Relaxed structures from a DFT study of Hf on Cu's site at the 1/2⟨110⟩ edge dislocation in Cu (Fm-3m)

They can include metastable forms and reference structures, such as a clean host or a free molecule. Learned potentials proposed many of the starting structures, and made any amorphous part.

The defect in the dipole's cell (Cu743Hf), relaxed in PBEsol with the first 502 atoms held:
744
Lattice="39.2928 0 0 0.0652 24.6673 2.1821 0 0 8.7284" pbc="T T T"
Cu 5.089 1.185 0.643
Cu 7.713 1.241 0.63
Cu 12.999 1.242 0.629
Cu 15.63 1.194 0.639
Cu 10.354 1.254 0.627
Cu 18.799 7.198 0.646
Cu 26.096 0.787 0.714
Cu 28.706 0.751 0.716
Cu 23.487 0.863 0.704
Cu 20.872 0.974 0.684
Cu 2.47 1.083 0.664
Cu 18.251 1.096 0.66
Cu 4.413 7.314 0.707
Cu 16.393 7.328 0.745
Cu 6.801 7.376 0.841
Cu 14.007 7.36 0.882
Cu 9.194 7.347 0.952
Cu 11.606 7.337 0.968
Cu 11.69 3.262 1.247
Cu 1.09 3.043 1.344
Cu 19.637 3.057 1.338
Cu 3.714 3.163 1.313
Cu 6.355 3.248 1.277
Cu 14.358 3.248 1.267
Cu 17.007 3.177 1.303
Cu 9.016 3.266 1.251
Cu 25.071 9.005 1.345
Cu 27.552 8.967 1.328
Cu 27.433 2.8 1.384
Cu 30.016 2.782 1.385
Cu 32.599 2.797 1.386
Cu 35.184 2.846 1.381
Cu 22.25 2.94 1.364
Cu 24.846 2.852 1.379
Cu 37.776 2.931 1.367
Cu 22.6 9.085 1.366
Cu 20.147 9.207 1.397
Cu 3.089 9.328 1.43
Cu 17.708 9.346 1.448
Cu 22.742 15.31 1.433
Cu 5.526 9.432 1.498
Cu 15.269 9.433 1.52
Cu 20.303 15.45 1.482
Cu 15.375 15.643 1.532
Cu 17.848 15.568 1.511
Cu 7.921 15.679 1.546
Cu 12.893 15.679 1.548
Cu 10.399 9.442 1.607
Cu 12.832 9.444 1.587
Cu 7.966 9.455 1.571
Cu 10.407 15.689 1.554
Cu 10.356 5.27 1.825
Cu 13.034 5.269 1.841
Cu 4.961 5.233 1.935
Cu 15.742 5.24 1.909
Cu 7.671 5.276 1.856
Cu 21.044 5.02 2.031
Cu 38.989 5.01 2.039
Cu 2.3 5.124 2.001
Cu 18.425 5.138 1.986
Cu 28.745 4.833 2.072
Cu 31.298 4.831 2.073
Cu 23.625 4.925 2.056
Cu 26.189 4.862 2.068
Cu 33.853 4.858 2.071
Cu 36.414 4.918 2.061
Cu 23.883 11.112 2.106
Cu 26.346 11.054 2.075
Cu 21.429 11.22 2.137
Cu 24.061 17.325 2.143
Cu 18.982 11.357 2.171
Cu 4.266 11.46 2.203
Cu 6.72 11.522 2.248
Cu 16.533 11.468 2.212
Cu 21.652 17.459 2.234
Cu 24.803 23.457 2.235
Cu 22.181 23.559 2.213
Cu 19.561 23.681 2.189
Cu 3.9 23.779 2.171
Cu 16.947 23.789 2.17
Cu 6.506 23.856 2.16
Cu 9.114 23.892 2.158
Cu 11.727 23.894 2.159
Cu 14.338 23.862 2.16
Cu 9.175 11.532 2.286
Cu 11.625 11.528 2.291
Cu 14.078 11.518 2.26
Cu 19.193 17.585 2.266
Cu 6.636 17.729 2.274
Cu 14.188 17.732 2.275
Cu 16.699 17.677 2.273
Cu 9.154 17.755 2.276
Cu 11.671 17.755 2.277
Cu 3.779 1.138 2.835
Cu 6.399 1.22 2.817
Cu 14.316 1.224 2.814
Cu 16.941 1.15 2.831
Cu 9.031 1.251 2.81
Cu 11.678 1.251 2.809
Cu 24.998 6.94 2.784
Cu 27.512 6.899 2.781
Cu 30.03 6.886 2.78
Cu 32.547 6.896 2.782
Cu 35.064 6.934 2.784
Cu 22.495 7.017 2.787
Cu 37.572 7.008 2.784
Cu 0.765 7.115 2.794
Cu 20.02 7.13 2.805
Cu 3.209 7.248 2.841
Cu 25.143 13.148 2.826
Cu 24.791 0.82 2.893
Cu 27.4 0.765 2.898
Cu 22.18 0.915 2.877
Cu 19.562 1.036 2.854
Cu 17.591 7.269 2.869
Cu 22.69 13.235 2.871
Cu 20.244 13.369 2.907
Cu 17.794 13.494 2.938
Cu 5.608 7.36 2.953
Cu 15.2 7.36 2.996
Cu 5.47 13.57 2.965
Cu 7.936 13.607 2.993
Cu 10.403 13.612 3.007
Cu 12.869 13.604 2.997
Cu 15.334 13.572 2.97
Cu 20.692 19.578 3.042
Cu 18.099 19.684 3.009
Cu 7.864 19.8 2.985
Cu 10.417 19.815 2.985
Cu 12.971 19.803 2.987
Cu 15.529 19.76 2.993
Cu 12.81 7.347 3.118
Cu 7.995 7.365 3.088
Cu 23.334 19.458 3.099
Cu 10.399 7.336 3.155
Cu 7.683 3.263 3.444
Cu 10.353 3.264 3.428
Cu 13.026 3.259 3.437
Cu 20.946 2.996 3.534
Cu 39.077 2.984 3.539
Cu 2.4 3.104 3.512
Cu 18.324 3.12 3.504
Cu 5.032 3.214 3.477
Cu 15.685 3.222 3.467
Cu 23.833 9.04 3.537
Cu 26.311 8.982 3.518
Cu 28.795 8.958 3.506
Cu 26.14 2.821 3.565
Cu 28.725 2.787 3.567
Cu 31.308 2.786 3.568
Cu 33.891 2.817 3.567
Cu 23.549 2.892 3.555
Cu 36.479 2.884 3.558
Cu 21.371 9.142 3.562
Cu 1.87 9.259 3.587
Cu 18.926 9.278 3.602
Cu 4.307 9.389 3.643
Cu 23.96 15.253 3.582
Cu 21.523 15.38 3.643
Cu 14.05 9.445 3.74
Cu 16.489 9.4 3.664
Cu 6.747 9.452 3.719
Cu 19.077 15.513 3.68
Cu 16.613 15.611 3.704
Cu 6.678 15.664 3.721
Cu 9.164 15.687 3.733
Cu 11.65 15.686 3.735
Cu 14.135 15.665 3.723
Cu 22.108 21.536 3.732
Cu 19.487 21.659 3.703
Cu 6.545 21.821 3.673
Cu 14.296 21.827 3.674
Cu 16.885 21.76 3.683
Cu 9.128 21.856 3.671
Cu 11.711 21.858 3.672
Cu 9.183 9.448 3.778
Cu 11.615 9.441 3.786
Cu 24.745 21.429 3.769
Cu 9.018 5.274 4.016
Cu 11.693 5.269 4.009
Cu 17.093 5.196 4.133
Cu 6.315 5.265 4.074
Cu 14.385 5.262 4.051
Cu 24.909 4.889 4.246
Cu 35.132 4.884 4.25
Cu 22.338 4.968 4.228
Cu 37.699 4.961 4.234
Cu 0.993 5.065 4.204
Cu 19.741 5.077 4.194
Cu 3.622 5.183 4.154
Cu 27.468 4.844 4.253
Cu 30.021 4.828 4.255
Cu 32.575 4.841 4.255
Cu 25.114 11.077 4.273
Cu 22.654 11.16 4.304
Cu 20.205 11.288 4.336
Cu 5.203 23.822 4.347
Cu 15.642 23.831 4.346
Cu 7.809 23.879 4.34
Cu 10.42 23.897 4.341
Cu 13.033 23.882 4.341
Cu 17.758 11.419 4.373
Cu 5.492 11.499 4.407
Cu 15.305 11.501 4.418
Cu 22.862 17.388 4.38
Cu 20.428 17.526 4.438
Cu 26.115 23.425 4.424
Cu 23.492 23.503 4.407
Cu 20.87 23.62 4.383
Cu 18.253 23.739 4.361
Cu 7.948 11.531 4.452
Cu 10.4 11.53 4.475
Cu 12.851 11.526 4.461
Cu 17.949 17.636 4.453
Cu 7.895 17.745 4.457
Cu 12.93 17.747 4.459
Cu 15.445 17.709 4.456
Cu 10.413 17.758 4.459
Cu 20.872 0.974 5.048
Cu 2.47 1.083 5.029
Cu 18.251 1.096 5.024
Cu 5.089 1.185 5.007
Cu 7.713 1.241 4.994
Cu 12.999 1.242 4.993
Cu 15.63 1.194 5.003
Cu 10.354 1.254 4.991
Cu 26.254 6.915 4.964
Cu 28.771 6.889 4.962
Cu 31.288 6.888 4.963
Cu 33.806 6.911 4.966
Cu 23.744 6.974 4.967
Cu 36.32 6.966 4.966
Cu 21.253 7.069 4.975
Cu 38.819 7.058 4.969
Cu 1.993 7.179 4.992
Cu 18.799 7.198 5.011
Cu 23.916 13.183 5.031
Cu 26.096 0.787 5.079
Cu 28.706 0.751 5.08
Cu 23.487 0.863 5.068
Cu 4.413 7.314 5.071
Cu 16.393 7.328 5.109
Cu 21.467 13.3 5.072
Cu 19.02 13.436 5.105
Cu 16.565 13.54 5.136
Cu 6.801 7.376 5.206
Cu 14.007 7.36 5.246
Cu 6.703 13.594 5.162
Cu 9.17 13.612 5.185
Cu 11.636 13.61 5.187
Cu 14.101 13.593 5.167
Cu 22.005 19.517 5.248
Cu 19.391 19.634 5.205
Cu 16.812 19.727 5.182
Cu 6.586 19.781 5.169
Cu 9.141 19.811 5.166
Cu 11.694 19.812 5.167
Cu 14.249 19.785 5.171
Cu 9.194 7.347 5.316
Cu 11.606 7.337 5.332
Cu 24.681 19.411 5.322
Cu 6.355 3.248 5.641
Cu 14.358 3.248 5.632
Cu 9.016 3.266 5.615
Cu 11.69 3.262 5.612
Cu 27.433 2.8 5.749
Cu 35.184 2.846 5.746
Cu 22.25 2.94 5.728
Cu 24.846 2.852 5.743
Cu 37.776 2.931 5.731
Cu 1.09 3.043 5.708
Cu 19.637 3.057 5.702
Cu 3.714 3.163 5.677
Cu 17.007 3.177 5.668
Cu 25.071 9.005 5.709
Cu 27.552 8.967 5.693
Cu 22.6 9.085 5.73
Cu 30.016 2.782 5.75
Cu 32.599 2.797 5.75
Cu 20.147 9.207 5.761
Cu 3.089 9.328 5.794
Cu 17.708 9.346 5.812
Cu 22.742 15.31 5.798
Cu 20.303 15.45 5.846
Cu 5.526 9.432 5.862
Cu 15.269 9.433 5.884
Cu 7.966 9.455 5.936
Cu 15.375 15.643 5.896
Cu 17.848 15.568 5.875
Cu 7.921 15.679 5.91
Cu 10.407 15.689 5.918
Cu 12.893 15.679 5.912
Cu 23.424 21.477 5.933
Cu 20.795 21.598 5.898
Cu 18.184 21.713 5.874
Cu 5.251 21.791 5.859
Cu 7.837 21.843 5.854
Cu 13.003 21.847 5.855
Cu 15.589 21.798 5.86
Cu 10.42 21.861 5.854
Cu 10.399 9.442 5.971
Cu 12.832 9.444 5.951
Cu 7.671 5.276 6.22
Cu 10.356 5.27 6.189
Cu 13.034 5.268 6.205
Cu 18.425 5.138 6.35
Cu 4.961 5.233 6.299
Cu 15.742 5.24 6.273
Cu 28.745 4.833 6.436
Cu 31.298 4.831 6.437
Cu 23.625 4.925 6.421
Cu 26.189 4.862 6.432
Cu 33.853 4.858 6.435
Cu 36.414 4.918 6.425
Cu 21.044 5.02 6.395
Cu 38.989 5.01 6.403
Cu 2.3 5.124 6.365
Cu 26.346 11.054 6.439
Cu 23.883 11.112 6.471
Cu 21.429 11.22 6.501
Cu 18.982 11.357 6.535
Cu 24.061 17.325 6.507
Cu 3.9 23.779 6.536
Cu 16.947 23.789 6.534
Cu 6.506 23.856 6.524
Cu 9.114 23.892 6.523
Cu 11.727 23.894 6.523
Cu 14.338 23.862 6.525
Cu 4.266 11.46 6.567
Cu 6.72 11.522 6.612
Cu 9.175 11.532 6.65
Cu 14.078 11.518 6.624
Cu 16.533 11.468 6.577
Cu 21.652 17.459 6.599
Cu 19.193 17.585 6.631
Cu 6.636 17.729 6.638
Cu 14.188 17.732 6.639
Cu 16.699 17.677 6.637
Cu 9.154 17.755 6.641
Cu 11.671 17.755 6.642
Cu 24.803 23.457 6.599
Cu 22.181 23.559 6.577
Cu 19.561 23.681 6.553
Cu 11.625 11.528 6.655
Cu 24.998 6.94 7.148
Cu 27.512 6.899 7.145
Cu 30.03 6.886 7.144
Cu 32.547 6.896 7.146
Cu 35.064 6.934 7.148
Cu 37.572 7.008 7.148
Cu 22.18 0.915 7.241
Cu 19.562 1.036 7.218
Cu 3.779 1.138 7.199
Cu 6.399 1.22 7.181
Cu 14.316 1.224 7.178
Cu 16.941 1.15 7.195
Cu 9.031 1.251 7.173
Cu 11.678 1.251 7.173
Cu 22.495 7.017 7.151
Cu 0.765 7.115 7.157
Cu 20.02 7.13 7.168
Cu 3.209 7.248 7.204
Cu 17.591 7.269 7.233
Cu 25.143 13.148 7.19
Cu 22.69 13.235 7.235
Cu 24.791 0.82 7.256
Cu 27.4 0.765 7.262
Cu 5.608 7.36 7.316
Cu 20.244 13.369 7.271
Cu 17.794 13.494 7.303
Cu 5.47 13.57 7.33
Cu 15.334 13.572 7.334
Cu 7.864 19.8 7.349
Cu 10.417 19.815 7.349
Cu 15.2 7.36 7.36
Cu 7.936 13.607 7.357
Cu 10.403 13.612 7.371
Cu 12.869 13.604 7.362
Cu 20.692 19.578 7.406
Cu 18.099 19.684 7.374
Cu 12.971 19.803 7.351
Cu 15.529 19.76 7.357
Cu 10.399 7.336 7.519
Cu 12.809 7.347 7.482
Cu 7.995 7.365 7.452
Cu 23.334 19.458 7.463
Cu 5.032 3.214 7.841
Cu 15.685 3.222 7.83
Cu 7.683 3.263 7.808
Cu 10.353 3.264 7.792
Cu 13.026 3.259 7.801
Cu 26.14 2.821 7.929
Cu 28.725 2.787 7.931
Cu 31.308 2.786 7.932
Cu 33.891 2.817 7.931
Cu 23.549 2.892 7.919
Cu 36.479 2.884 7.921
Cu 20.946 2.996 7.898
Cu 39.077 2.984 7.902
Cu 2.4 3.104 7.875
Cu 18.324 3.12 7.868
Cu 23.833 9.04 7.901
Cu 26.311 8.982 7.882
Cu 28.795 8.958 7.869
Cu 21.371 9.142 7.926
Cu 23.96 15.253 7.947
Cu 1.87 9.259 7.951
Cu 18.926 9.278 7.965
Cu 4.307 9.389 8.007
Cu 16.489 9.4 8.028
Cu 21.523 15.379 8.007
Cu 19.077 15.513 8.045
Cu 6.545 21.821 8.037
Cu 14.296 21.827 8.038
Cu 16.885 21.76 8.048
Cu 9.128 21.856 8.036
Cu 11.711 21.858 8.036
Cu 9.183 9.448 8.142
Cu 14.05 9.445 8.104
Cu 6.747 9.452 8.083
Cu 16.613 15.611 8.069
Cu 6.678 15.664 8.086
Cu 9.164 15.687 8.098
Cu 11.65 15.686 8.099
Cu 14.135 15.665 8.088
Cu 24.745 21.429 8.134
Cu 22.108 21.536 8.097
Cu 19.487 21.659 8.067
Cu 11.615 9.441 8.15
Cu 6.315 5.265 8.438
Cu 9.018 5.274 8.38
Cu 11.693 5.269 8.373
Cu 14.385 5.262 8.414
Cu 3.622 5.183 8.518
Cu 17.093 5.196 8.497
Cu 27.468 4.844 8.616
Cu 30.021 4.828 8.618
Cu 32.575 4.841 8.619
Cu 24.909 4.889 8.609
Cu 35.132 4.884 8.613
Cu 22.338 4.968 8.592
Cu 37.699 4.961 8.597
Cu 0.993 5.065 8.568
Cu 19.741 5.077 8.558
Cu 25.114 11.077 8.637
Cu 22.654 11.16 8.668
Cu 20.205 11.288 8.699
Cu 17.758 11.419 8.737
Cu 22.862 17.388 8.744
Cu 20.87 23.62 8.748
Cu 18.253 23.739 8.725
Cu 5.203 23.822 8.711
Cu 15.642 23.831 8.711
Cu 7.809 23.879 8.705
Cu 10.42 23.897 8.706
Cu 13.033 23.882 8.706
Cu 5.492 11.499 8.771
Cu 7.948 11.531 8.816
Cu 10.4 11.53 8.839
Cu 12.851 11.526 8.825
Cu 15.305 11.501 8.782
Cu 20.428 17.526 8.803
Cu 17.949 17.636 8.818
Cu 7.895 17.745 8.822
Cu 12.93 17.747 8.823
Cu 15.445 17.709 8.821
Cu 10.413 17.758 8.824
Cu 26.115 23.425 8.789
Cu 23.492 23.503 8.771
Cu 26.254 6.915 9.328
Cu 28.771 6.889 9.326
Cu 31.288 6.888 9.327
Cu 33.806 6.911 9.329
Cu 23.744 6.974 9.331
Cu 36.32 6.966 9.33
Cu 21.253 7.069 9.338
Cu 38.819 7.058 9.332
Cu 1.993 7.179 9.356
Cu 23.916 13.183 9.396
Cu 21.467 13.3 9.436
Cu 19.02 13.436 9.47
Cu 16.565 13.54 9.501
Cu 6.703 13.594 9.527
Cu 9.17 13.612 9.549
Cu 14.101 13.593 9.532
Cu 16.812 19.727 9.546
Cu 6.586 19.781 9.534
Cu 9.141 19.811 9.531
Cu 11.694 19.812 9.532
Cu 14.249 19.785 9.536
Cu 11.636 13.61 9.552
Cu 22.005 19.517 9.613
Cu 19.391 19.634 9.57
Cu 24.681 19.411 9.687
Cu 18.184 21.713 10.239
Cu 5.251 21.791 10.224
Cu 7.837 21.843 10.218
Cu 13.003 21.847 10.22
Cu 15.589 21.798 10.224
Cu 10.42 21.861 10.219
Cu 23.424 21.477 10.297
Cu 20.795 21.598 10.263
Cu 31.313 0.754 0.715
Cu 33.924 0.792 0.707
Cu 36.533 0.862 0.702
Cu 39.155 0.974 0.693
Cu 30.037 8.952 1.323
Cu 32.524 8.959 1.331
Cu 35.009 8.992 1.346
Cu 37.483 9.072 1.362
Cu 0.648 9.189 1.386
Cu 25.176 15.214 1.362
Cu 34.928 15.163 1.414
Cu 37.359 15.31 1.442
Cu 0.515 15.435 1.483
Cu 2.973 15.556 1.51
Cu 5.442 15.639 1.53
Cu 28.826 17.304 1.918
Cu 31.227 17.295 1.924
Cu 26.437 17.283 2.002
Cu 28.812 11.033 2.054
Cu 31.277 11.027 2.057
Cu 33.744 11.039 2.082
Cu 36.209 11.095 2.11
Cu 38.664 11.205 2.134
Cu 33.607 17.231 2.143
Cu 1.818 11.34 2.164
Cu 36.073 17.359 2.209
Cu 38.5 17.453 2.228
Cu 27.43 23.405 2.247
Cu 30.07 23.39 2.248
Cu 32.701 23.413 2.241
Cu 35.341 23.466 2.227
Cu 37.99 23.582 2.228
Cu 1.295 23.673 2.195
Cu 1.652 17.575 2.273
Cu 4.135 17.671 2.273
Cu 27.596 13.118 2.781
Cu 30.049 13.113 2.766
Cu 32.5 13.107 2.791
Cu 30.01 0.75 2.898
Cu 32.622 0.767 2.897
Cu 35.231 0.819 2.89
Cu 37.84 0.908 2.878
Cu 1.165 1.025 2.861
Cu 34.956 13.111 2.855
Cu 37.406 13.226 2.875
Cu 0.561 13.354 2.904
Cu 3.012 13.481 2.934
Cu 2.744 19.677 3.016
Cu 5.309 19.755 2.993
Cu 36.838 19.481 3.133
Cu 0.161 19.573 3.052
Cu 26.037 19.385 3.182
Cu 28.735 19.375 3.224
Cu 31.414 19.367 3.209
Cu 34.109 19.384 3.174
Cu 31.28 8.954 3.507
Cu 33.767 8.972 3.519
Cu 36.247 9.027 3.534
Cu 26.396 15.2 3.505
Cu 28.829 15.2 3.454
Cu 31.263 15.194 3.465
Cu 33.7 15.169 3.549
Cu 38.715 9.126 3.553
Cu 36.146 15.244 3.606
Cu 38.591 15.364 3.644
Cu 1.744 15.498 3.677
Cu 4.205 15.603 3.703
Cu 1.366 21.652 3.713
Cu 3.96 21.752 3.686
Cu 27.402 21.386 3.8
Cu 30.075 21.379 3.807
Cu 32.734 21.391 3.786
Cu 35.4 21.433 3.751
Cu 38.054 21.541 3.752
Cu 27.629 17.295 4.126
Cu 30.031 17.307 4.088
Cu 27.577 11.04 4.243
Cu 30.044 11.031 4.233
Cu 32.51 11.031 4.25
Cu 32.412 17.274 4.189
Cu 34.977 11.053 4.283
Cu 37.438 11.145 4.302
Cu 0.597 11.269 4.328
Cu 25.249 17.288 4.255
Cu 34.85 17.277 4.285
Cu 3.043 11.403 4.363
Cu 37.298 17.377 4.363
Cu 0.418 17.513 4.438
Cu 28.751 23.393 4.43
Cu 31.393 23.4 4.429
Cu 34.029 23.441 4.403
Cu 36.655 23.503 4.402
Cu 39.283 23.614 4.394
Cu 2.6 23.729 4.366
Cu 2.889 17.626 4.453
Cu 5.385 17.704 4.455
Cu 28.819 13.113 4.948
Cu 26.368 13.127 4.983
Cu 31.271 13.109 4.957
Cu 33.726 13.112 5.004
Cu 36.182 13.171 5.042
Cu 31.316 0.754 5.08
Cu 33.928 0.791 5.075
Cu 36.537 0.861 5.066
Cu 39.146 0.962 5.051
Cu 38.637 13.276 5.071
Cu 1.79 13.418 5.1
Cu 4.242 13.531 5.131
Cu 1.45 19.624 5.215
Cu 4.027 19.719 5.184
Cu 35.45 19.414 5.322
Cu 38.131 19.504 5.271
Cu 27.389 19.377 5.391
Cu 30.068 19.376 5.41
Cu 32.732 19.396 5.358
Cu 30.036 15.195 5.632
Cu 30.035 8.949 5.684
Cu 32.525 8.956 5.694
Cu 35.009 8.989 5.711
Cu 37.483 9.07 5.725
Cu 0.651 9.184 5.747
Cu 25.175 15.214 5.725
Cu 27.609 15.197 5.655
Cu 32.472 15.186 5.68
Cu 34.921 15.208 5.76
Cu 37.381 15.279 5.798
Cu 0.527 15.429 5.843
Cu 2.976 15.555 5.873
Cu 5.443 15.639 5.893
Cu 34.068 21.448 5.921
Cu 36.715 21.471 5.931
Cu 0.054 21.585 5.911
Cu 2.662 21.703 5.881
Cu 26.069 21.399 5.968
Cu 28.736 21.383 5.989
Cu 31.403 21.392 5.988
Cu 28.822 17.306 6.27
Cu 31.217 17.293 6.303
Cu 28.809 11.031 6.416
Cu 31.271 11.014 6.417
Cu 33.744 11.034 6.444
Cu 26.436 17.282 6.366
Cu 33.624 17.306 6.353
Cu 36.106 17.296 6.434
Cu 36.21 11.092 6.47
Cu 38.671 11.188 6.494
Cu 1.82 11.337 6.527
Cu 38.504 17.436 6.599
Cu 1.653 17.571 6.625
Cu 4.135 17.669 6.637
Cu 27.429 23.405 6.609
Cu 30.069 23.396 6.613
Cu 32.713 23.416 6.606
Cu 35.347 23.466 6.592
Cu 37.963 23.549 6.576
Cu 1.291 23.669 6.56
Cu 27.594 13.116 7.145
Cu 30.04 13.1 7.128
Cu 32.486 13.074 7.149
Cu 37.843 0.912 7.243
Cu 1.163 1.024 7.222
Cu 34.956 13.115 7.201
Cu 37.422 13.19 7.232
Cu 30.008 0.751 7.263
Cu 32.62 0.768 7.261
Cu 35.231 0.822 7.254
Cu 0.568 13.344 7.268
Cu 3.014 13.48 7.299
Cu 0.146 19.561 7.418
Cu 2.744 19.673 7.378
Cu 5.309 19.755 7.357
Cu 26.039 19.383 7.546
Cu 36.763 19.433 7.49
Cu 34.056 19.52 7.461
Cu 28.73 19.376 7.591
Cu 31.403 19.378 7.585
Cu 28.818 15.195 7.822
Cu 31.24 15.166 7.821
Cu 31.281 8.952 7.872
Cu 33.767 8.97 7.884
Cu 36.248 9.026 7.899
Cu 38.715 9.124 7.919
Cu 33.678 15.135 7.873
Cu 26.393 15.199 7.869
Cu 36.168 15.197 7.949
Cu 38.604 15.345 8.003
Cu 1.749 15.495 8.044
Cu 3.958 21.751 8.05
Cu 4.206 15.603 8.066
Cu 35.404 21.466 8.134
Cu 38.031 21.526 8.095
Cu 1.358 21.645 8.073
Cu 27.398 21.387 8.164
Cu 30.066 21.383 8.175
Cu 32.714 21.421 8.167
Cu 32.333 17.244 8.498
Cu 27.604 17.297 8.494
Cu 29.972 17.302 8.453
Cu 27.578 11.04 8.608
Cu 30.043 11.026 8.598
Cu 32.51 11.025 8.614
Cu 34.977 11.055 8.642
Cu 25.237 17.287 8.622
Cu 37.439 11.14 8.667
Cu 0.596 11.269 8.695
Cu 3.042 11.404 8.729
Hf 34.838 17.38 8.654
Cu 37.372 17.359 8.749
Cu 2.596 23.727 8.728
Cu 0.474 17.51 8.802
Cu 2.91 17.626 8.818
Cu 5.394 17.705 8.819
Cu 28.747 23.395 8.795
Cu 31.383 23.404 8.798
Cu 34.028 23.442 8.782
Cu 36.664 23.515 8.769
Cu 39.276 23.61 8.75
Cu 26.37 13.127 9.348
Cu 28.822 13.112 9.317
Cu 31.273 13.105 9.321
Cu 33.727 13.1 9.363
Cu 36.184 13.156 9.407
Cu 38.63 13.285 9.438
Cu 1.786 13.419 9.468
Cu 4.24 13.531 9.496
Cu 4.027 19.72 9.55
Cu 38.134 19.521 9.625
Cu 1.454 19.626 9.576
Cu 32.807 19.338 9.722
Cu 27.387 19.378 9.76
Cu 30.071 19.371 9.772
Cu 35.516 19.569 9.77
Cu 27.61 15.196 10.021
Cu 30.046 15.198 10
Cu 32.487 15.187 10.031
Cu 2.662 21.704 10.243
Cu 26.069 21.4 10.333
Cu 31.408 21.369 10.347
Cu 34.041 21.431 10.33
Cu 36.776 21.549 10.322
Cu 0.062 21.595 10.271
Cu 28.734 21.382 10.354
